Relaxed structures from a DFT study of the gas-phase protolysis Cu(iPr-amd) + HI → CuI + HiPr-amd; HiPr-amd: N,N'-diisopropylacetamidine, iPr-amd: N,N'-diisopropylacetamidinate

They can include metastable forms and fragments. Learned potentials proposed many of the starting structures.

The products' complex (8 C, 1 Cu, 18 H, 1 I and 2 N atoms, singlet), relaxed in ωB97X-D3(BJ):
30
pbc="F F F"
Cu 1.388 0.779 1.09
C -1.212 -0.655 -2.072
H -0.931 0.064 -2.854
H -2.308 -0.727 -2.051
H -0.809 -1.639 -2.353
C -0.669 -0.222 -0.726
N 0.582 0.02 -0.503
C 1.567 -0.094 -1.595
H 1.148 -0.678 -2.429
C 1.92 1.304 -2.104
H 1.029 1.824 -2.488
H 2.667 1.249 -2.912
H 2.34 1.91 -1.285
C 2.799 -0.838 -1.084
H 2.525 -1.83 -0.695
H 3.533 -0.97 -1.895
H 3.287 -0.276 -0.27
N -1.617 -0.099 0.233
C -1.419 0.21 1.651
H -0.708 1.052 1.715
C -0.851 -0.986 2.415
H 0.074 -1.354 1.947
H -0.606 -0.695 3.447
H -1.583 -1.81 2.438
C -2.749 0.685 2.228
H -3.122 1.571 1.692
H -2.625 0.95 3.288
H -3.511 -0.111 2.169
I 2.412 1.724 3.038
H -2.551 -0.357 -0.035

The reactants' complex (8 C, 1 Cu, 18 H, 1 I and 2 N atoms, singlet), relaxed in ωB97X-D3(BJ):
30
pbc="F F F"
Cu 1.627 0.478 0.812
C -1.708 -0.559 -0.94
H -1.767 -1.645 -1.08
H -2.556 -0.242 -0.314
H -1.819 -0.072 -1.92
C -0.411 -0.144 -0.29
N 0.492 -0.995 0.202
C 0.318 -2.424 0.359
H -0.173 -2.841 -0.541
C 1.696 -3.073 0.469
H 2.308 -2.836 -0.415
H 1.617 -4.167 0.561
H 2.222 -2.69 1.36
C -0.548 -2.755 1.58
H -1.55 -2.306 1.488
H -0.669 -3.843 1.706
H -0.08 -2.348 2.491
N -0.039 1.115 -0.134
C -0.753 2.261 -0.661
H -1.835 2.038 -0.727
C -0.572 3.431 0.304
H -1.094 4.333 -0.056
H 0.499 3.668 0.409
H -0.961 3.175 1.302
C -0.249 2.618 -2.064
H -0.777 3.496 -2.471
H 0.829 2.847 -2.025
H -0.387 1.777 -2.762
I 3.479 1.724 1.832
H 2.858 -0.022 1.526
